Relaxed structures: P21/m MoTe2(001) on P-3m1 BaMg2Sb2(10-11)

6 cells of MoTe2(001) on 3 of BaMg2Sb2(10-11), with [1-20] along [2-1-1-3]; the film is strained by +0.7% and −2.1% in the plane and +1.5% along its normal. The learned potential PET-MAD placed the film on the substrate, for up to three pairs of terminations. DFT then relaxed up to 6 Å on each side of the interface, with the rest of the substrate held and the rest of the film rigid, and the same atoms of each slab alone.

The interface (18 Ba, 36 Mg, 24 Mo, 36 Sb and 48 Te atoms), relaxed in r2SCAN+rVV10:
162
Lattice="2.3879 9.1385 0 -14.3277 0 0 0 0 48" pbc="T T F"
Mg -11.938 4.942 7.192
Mg -7.162 4.942 7.192
Mg -2.386 4.942 7.192
Sb -9.549 6.345 7.549
Sb -4.773 6.345 7.549
Sb 0.003 6.345 7.549
Ba -11.937 8.935 7.774
Ba -7.161 8.935 7.774
Ba -2.385 8.935 7.774
Sb -11.938 2.319 8.026
Sb -7.162 2.319 8.026
Sb -2.386 2.319 8.026
Mg -9.549 3.673 8.928
Mg -4.773 3.673 8.928
Mg 0.003 3.673 8.928
Mg -9.549 6.783 10.416
Mg -4.773 6.783 10.416
Mg 0.003 6.783 10.416
Sb -11.94 8.212 11.227
Sb -7.164 8.212 11.227
Sb -2.388 8.212 11.227
Ba -11.94 1.651 11.495
Ba -7.164 1.651 11.495
Ba -2.388 1.651 11.495
Sb -9.552 4.226 11.734
Sb -4.776 4.226 11.734
Sb 0 4.226 11.734
Mg -11.94 5.632 12.566
Mg -7.164 5.632 12.566
Mg -2.388 5.632 12.566
Mg -11.94 8.68 14.111
Mg -7.164 8.68 14.111
Mg -2.388 8.68 14.111
Sb -11.94 0.948 14.944
Sb -7.164 0.948 14.944
Sb -2.388 0.948 14.944
Ba -9.552 3.523 15.183
Ba -4.776 3.523 15.183
Ba 0 3.523 15.183
Sb -11.94 6.098 15.422
Sb -7.164 6.098 15.422
Sb -2.388 6.098 15.422
Mg -9.552 7.504 16.254
Mg -4.776 7.504 16.254
Mg 0 7.504 16.254
Mg -11.94 1.413 17.799
Mg -7.164 1.413 17.799
Mg -2.388 1.413 17.799
Sb -9.552 2.82 18.632
Sb -4.776 2.82 18.632
Sb 0 2.82 18.632
Ba -11.94 5.395 18.871
Ba -7.164 5.395 18.871
Ba -2.388 5.395 18.871
Sb -9.552 7.97 19.11
Sb -4.776 7.97 19.11
Sb 0 7.97 19.11
Mg -9.552 0.237 19.942
Mg -4.776 0.237 19.942
Mg 0 0.237 19.942
Mg -9.552 3.285 21.488
Mg -4.776 3.285 21.488
Mg 0 3.285 21.488
Sb -11.94 4.692 22.32
Sb -7.164 4.692 22.32
Sb -2.388 4.692 22.32
Ba -9.557 7.281 22.611
Ba -4.786 7.266 22.584
Ba 0.013 7.281 22.554
Sb -9.55 0.684 22.817
Sb -4.782 0.7 22.812
Sb -0.003 0.694 22.834
Mg -11.938 2.086 23.569
Mg -7.185 2.105 23.615
Mg -2.381 2.098 23.622
Mg -11.882 5.228 25.133
Mg -2.414 5.208 25.149
Mg -7.192 5.201 25.174
Sb 0.018 6.583 25.943
Sb -4.787 6.582 26.043
Sb -9.551 6.597 26.067
Ba -2.394 9.116 26.319
Sb -11.905 2.585 26.365
Sb -7.196 2.569 26.442
Sb -2.395 2.554 26.457
Ba -7.147 9.134 26.506
Ba -11.953 9.071 26.694
Mg 0.016 3.937 26.823
Mg -4.775 3.965 27.03
Mg -9.591 4.014 27.223
Te -11.983 1.094 29.671
Te -4.823 1.163 29.717
Te -6.354 4.235 29.731
Te 0.716 4.216 29.673
Te -7.957 7.271 29.724
Te -0.878 7.298 29.675
Te -1.189 1.188 30.241
Te -9.921 4.23 30.247
Te -11.544 7.326 30.223
Te -8.347 1.151 30.261
Te -2.819 4.273 30.273
Te -4.383 7.304 30.332
Mo -13.345 2.363 31.602
Mo -0.646 5.479 31.623
Mo -6.186 2.372 31.661
Mo -7.779 5.428 31.661
Mo -9.374 8.458 31.674
Mo -2.218 8.499 31.694
Mo -10.524 1.922 31.797
Mo -3.358 1.992 31.812
Mo -12.142 5.048 31.753
Mo 0.589 8.083 31.815
Mo -4.981 5.049 31.885
Mo -6.568 8.064 31.89
Te -13.949 0.128 33.202
Te -8.383 3.148 33.2
Te -1.186 3.179 33.172
Te -9.995 6.198 33.193
Te -2.784 6.225 33.239
Te -6.774 0.131 33.252
Te -11.925 3.203 33.718
Te -10.356 0.158 33.823
Te -3.137 0.174 33.798
Te -4.752 3.183 33.803
Te -6.393 6.225 33.846
Te 0.821 6.239 33.753
Te -7.92 1.482 36.823
Te -0.756 1.482 36.823
Te -9.511 4.528 36.823
Te -2.348 4.528 36.823
Te -11.103 7.574 36.823
Te -3.94 7.574 36.823
Te -11.524 1.469 37.421
Te -4.361 1.469 37.421
Te -13.116 4.515 37.421
Te -5.952 4.515 37.421
Te -7.544 7.561 37.421
Te -0.381 7.561 37.421
Mo -13.687 0.269 38.786
Mo -6.523 0.269 38.786
Mo -8.115 3.315 38.786
Mo -0.951 3.315 38.786
Mo -9.707 6.361 38.786
Mo -2.543 6.361 38.786
Mo -9.325 0.684 38.982
Mo -2.161 0.684 38.982
Mo -10.916 3.73 38.982
Mo -3.753 3.73 38.982
Mo -12.508 6.776 38.982
Mo -5.345 6.776 38.982
Te -13.082 2.525 40.372
Te -5.918 2.525 40.372
Te -7.51 5.571 40.372
Te -0.346 5.571 40.372
Te -9.102 8.618 40.372
Te -1.938 8.618 40.372
Te -9.518 2.521 40.942
Te -2.354 2.521 40.942
Te -11.11 5.567 40.942
Te -3.946 5.567 40.942
Te -5.538 8.613 40.942
Te 1.625 8.613 40.942

The strained slab of P21/m MoTe2(001) alone (24 Mo and 48 Te atoms), relaxed in r2SCAN+rVV10:
72
Lattice="2.3879 9.1385 0 -14.3277 0 0 0 0 25.6" pbc="T T F"
Te -12.026 1.147 7.208
Te -4.862 1.146 7.209
Te -6.454 4.192 7.209
Te 0.71 4.192 7.208
Te -8.046 7.239 7.208
Te -0.882 7.239 7.209
Te -8.407 1.181 7.777
Te -1.244 1.181 7.778
Te -9.999 4.228 7.778
Te -2.836 4.228 7.776
Te -11.591 7.274 7.776
Te -4.428 7.274 7.778
Mo -13.405 2.364 9.165
Mo -6.241 2.364 9.165
Mo -7.833 5.411 9.165
Mo -0.669 5.41 9.165
Mo -9.426 8.458 9.164
Mo -2.261 8.456 9.165
Mo -10.586 1.961 9.35
Mo -3.424 1.963 9.351
Mo -12.18 5.01 9.35
Mo -5.015 5.007 9.351
Mo -6.608 8.055 9.351
Mo 0.558 8.052 9.351
Te -13.987 0.104 10.719
Te -6.824 0.104 10.718
Te -8.415 3.151 10.718
Te -1.251 3.15 10.719
Te -10.007 6.197 10.718
Te -2.843 6.197 10.718
Te -10.386 0.129 11.308
Te -3.22 0.129 11.306
Te -11.976 3.176 11.306
Te -4.814 3.175 11.308
Te -6.405 6.222 11.307
Te 0.758 6.221 11.309
Te -8.127 1.382 14.238
Te -0.963 1.382 14.238
Te -9.719 4.428 14.238
Te -2.555 4.428 14.238
Te -11.311 7.475 14.238
Te -4.147 7.475 14.238
Te -11.732 1.369 14.837
Te -4.568 1.369 14.837
Te -6.16 4.415 14.837
Te 1.004 4.415 14.837
Te -7.752 7.462 14.837
Te -0.588 7.462 14.837
Mo -13.894 0.169 16.202
Mo -6.731 0.169 16.202
Mo -8.322 3.215 16.202
Mo -1.159 3.215 16.202
Mo -9.914 6.261 16.202
Mo -2.751 6.261 16.202
Mo -9.532 0.584 16.398
Mo -2.368 0.584 16.398
Mo -11.124 3.631 16.398
Mo -3.96 3.631 16.398
Mo -5.552 6.677 16.398
Mo 1.612 6.677 16.398
Te -13.289 2.426 17.787
Te -6.125 2.426 17.787
Te -7.717 5.472 17.787
Te -0.553 5.472 17.787
Te -9.309 8.518 17.787
Te -2.145 8.518 17.787
Te -9.726 2.421 18.357
Te -2.562 2.421 18.357
Te -11.318 5.468 18.357
Te -4.154 5.468 18.357
Te -5.746 8.514 18.357
Te 1.418 8.514 18.357

The interface (18 Ba, 36 Mg, 24 Mo, 36 Sb and 48 Te atoms), relaxed in r2SCAN+rVV10:
162
Lattice="2.3879 9.1385 0 -14.3277 0 0 0 0 48" pbc="T T F"
Mg -11.938 4.942 7.187
Mg -7.162 4.942 7.187
Mg -2.386 4.942 7.187
Sb -9.549 6.345 7.544
Sb -4.773 6.345 7.544
Sb 0.003 6.345 7.544
Ba -11.937 8.935 7.77
Ba -7.161 8.935 7.77
Ba -2.385 8.935 7.77
Sb -11.938 2.319 8.021
Sb -7.162 2.319 8.021
Sb -2.386 2.319 8.021
Mg -9.549 3.673 8.923
Mg -4.773 3.673 8.923
Mg 0.003 3.673 8.923
Mg -9.549 6.783 10.411
Mg -4.773 6.783 10.411
Mg 0.003 6.783 10.411
Sb -11.94 8.212 11.222
Sb -7.164 8.212 11.222
Sb -2.388 8.212 11.222
Ba -11.94 1.651 11.49
Ba -7.164 1.651 11.49
Ba -2.388 1.651 11.49
Sb -9.552 4.226 11.729
Sb -4.776 4.226 11.729
Sb 0 4.226 11.729
Mg -11.94 5.632 12.561
Mg -7.164 5.632 12.561
Mg -2.388 5.632 12.561
Mg -11.94 8.68 14.106
Mg -7.164 8.68 14.106
Mg -2.388 8.68 14.106
Sb -11.94 0.948 14.939
Sb -7.164 0.948 14.939
Sb -2.388 0.948 14.939
Ba -9.552 3.523 15.178
Ba -4.776 3.523 15.178
Ba 0 3.523 15.178
Sb -11.94 6.098 15.417
Sb -7.164 6.098 15.417
Sb -2.388 6.098 15.417
Mg -9.552 7.504 16.249
Mg -4.776 7.504 16.249
Mg 0 7.504 16.249
Mg -11.94 1.413 17.794
Mg -7.164 1.413 17.794
Mg -2.388 1.413 17.794
Sb -9.552 2.82 18.627
Sb -4.776 2.82 18.627
Sb 0 2.82 18.627
Ba -11.94 5.395 18.866
Ba -7.164 5.395 18.866
Ba -2.388 5.395 18.866
Sb -9.552 7.97 19.105
Sb -4.776 7.97 19.105
Sb 0 7.97 19.105
Mg -9.552 0.237 19.937
Mg -4.776 0.237 19.937
Mg 0 0.237 19.937
Mg -9.552 3.285 21.483
Mg -4.776 3.285 21.483
Mg 0 3.285 21.483
Sb -11.94 4.692 22.315
Sb -7.164 4.692 22.315
Sb -2.388 4.692 22.315
Ba -9.561 7.268 22.576
Ba -4.762 7.282 22.557
Ba -0.008 7.284 22.602
Sb -9.554 0.7 22.81
Sb -4.782 0.695 22.831
Sb 0.003 0.685 22.811
Mg -11.956 2.104 23.608
Mg -7.157 2.099 23.63
Mg -2.39 2.087 23.559
Mg -7.176 5.214 25.149
Mg -2.337 5.23 25.125
Mg -11.973 5.206 25.157
Sb -9.569 6.585 26.026
Sb -4.752 6.586 25.95
Sb 0.003 6.6 26.055
Sb -2.353 2.592 26.341
Ba -7.177 9.107 26.327
Sb -11.973 2.562 26.438
Ba -14.323 0 26.493
Sb -7.168 2.555 26.48
Ba -2.368 9.081 26.733
Mg -4.754 3.944 26.862
Mg -9.567 3.959 26.962
Mg -0.019 4.016 27.201
Te -2.245 1.083 29.664
Te -9.423 1.169 29.742
Te -10.954 4.246 29.699
Te -3.853 4.221 29.696
Te -5.483 7.295 29.698
Te 1.769 7.252 29.667
Te -0.293 4.145 30.211
Te -1.933 7.241 30.214
Te -13.036 1.079 30.272
Te -5.869 1.114 30.268
Te -7.466 4.208 30.298
Te -9.046 7.244 30.289
Mo -2.441 2.923 31.594
Mo -4.091 6.073 31.632
Mo -9.628 3.016 31.674
Mo -11.218 6.058 31.659
Mo 1.521 9.035 31.663
Mo -5.649 9.09 31.692
Mo -3.671 0.327 31.824
Mo -12.432 3.359 31.783
Mo -5.28 3.407 31.812
Mo 0.263 6.445 31.753
Mo -10.848 0.349 31.87
Mo -6.889 6.492 31.862
Te -1.886 5.24 33.137
Te -7.426 2.228 33.219
Te -0.278 2.196 33.185
Te -9.047 5.274 33.236
Te -10.638 8.296 33.241
Te -3.459 8.301 33.222
Te -12.706 5.203 33.734
Te -11.079 2.197 33.803
Te -3.877 2.177 33.76
Te -5.481 5.23 33.787
Te 0.055 8.218 33.78
Te -7.082 8.287 33.845
Te -7.08 0.466 36.812
Te 0.084 0.466 36.812
Te -8.672 3.512 36.812
Te -1.508 3.512 36.812
Te -10.264 6.558 36.812
Te -3.1 6.558 36.812
Te -10.648 0.472 37.414
Te -3.485 0.472 37.414
Te -12.241 3.518 37.414
Te -5.077 3.518 37.414
Te -6.669 6.564 37.414
Te 0.495 6.564 37.414
Mo -8.477 1.673 38.773
Mo -1.313 1.673 38.773
Mo -10.069 4.72 38.773
Mo -2.905 4.72 38.773
Mo -11.661 7.766 38.773
Mo -4.497 7.766 38.773
Mo -12.838 1.256 38.976
Mo -5.674 1.256 38.976
Mo -7.266 4.303 38.976
Mo -0.102 4.303 38.976
Mo -8.858 7.349 38.976
Mo -1.694 7.349 38.976
Te -10.675 2.455 40.357
Te -3.511 2.455 40.357
Te -12.267 5.501 40.357
Te -5.103 5.501 40.357
Te -6.695 8.547 40.357
Te 0.468 8.547 40.357
Te -7.079 2.466 40.937
Te 0.085 2.466 40.937
Te -8.671 5.512 40.937
Te -1.507 5.512 40.937
Te -10.263 8.558 40.937
Te -3.099 8.558 40.937

The strained slab of P21/m MoTe2(001) alone (24 Mo and 48 Te atoms), relaxed in r2SCAN+rVV10:
72
Lattice="2.3879 9.1385 0 -14.3277 0 0 0 0 25.6" pbc="T T F"
Te -9.459 1.118 7.106
Te -2.295 1.118 7.106
Te -11.051 4.164 7.106
Te -3.887 4.164 7.106
Te -5.479 7.21 7.106
Te 1.684 7.21 7.106
Te -13.086 1.079 7.673
Te -5.923 1.079 7.672
Te -7.515 4.125 7.673
Te -0.351 4.125 7.672
Te -9.107 7.171 7.672
Te -1.943 7.171 7.673
Mo -9.678 2.943 9.069
Mo -2.514 2.942 9.069
Mo -11.27 5.989 9.069
Mo -4.106 5.989 9.069
Mo -5.698 9.035 9.069
Mo 1.466 9.035 9.069
Mo -10.898 0.298 9.242
Mo -3.734 0.299 9.242
Mo -12.49 3.345 9.242
Mo -5.326 3.344 9.242
Mo -6.918 6.391 9.242
Mo 0.246 6.39 9.242
Te -7.49 2.16 10.62
Te -0.326 2.16 10.62
Te -9.082 5.207 10.62
Te -1.918 5.206 10.62
Te -10.674 8.253 10.62
Te -3.51 8.253 10.62
Te -11.123 2.119 11.207
Te -3.958 2.119 11.207
Te -12.714 5.165 11.207
Te -5.551 5.165 11.207
Te -7.143 8.211 11.207
Te 0.021 8.211 11.207
Te -7.196 0.378 14.238
Te -0.033 0.378 14.238
Te -8.788 3.424 14.238
Te -1.625 3.424 14.238
Te -10.38 6.47 14.238
Te -3.217 6.47 14.238
Te -10.765 0.384 14.84
Te -3.601 0.384 14.84
Te -12.357 3.43 14.84
Te -5.193 3.43 14.84
Te -6.785 6.476 14.84
Te 0.379 6.476 14.84
Mo -8.593 1.586 16.198
Mo -1.429 1.586 16.198
Mo -10.185 4.632 16.198
Mo -3.021 4.632 16.198
Mo -11.777 7.678 16.198
Mo -4.613 7.678 16.198
Mo -12.954 1.169 16.402
Mo -5.79 1.169 16.402
Mo -7.382 4.215 16.402
Mo -0.218 4.215 16.402
Mo -8.974 7.261 16.402
Mo -1.81 7.261 16.402
Te -10.791 2.367 17.783
Te -3.628 2.367 17.783
Te -12.383 5.413 17.783
Te -5.22 5.413 17.783
Te -6.812 8.46 17.783
Te 0.352 8.46 17.783
Te -7.195 2.378 18.363
Te -0.031 2.378 18.363
Te -8.787 5.424 18.363
Te -1.623 5.424 18.363
Te -10.379 8.47 18.363
Te -3.215 8.47 18.363
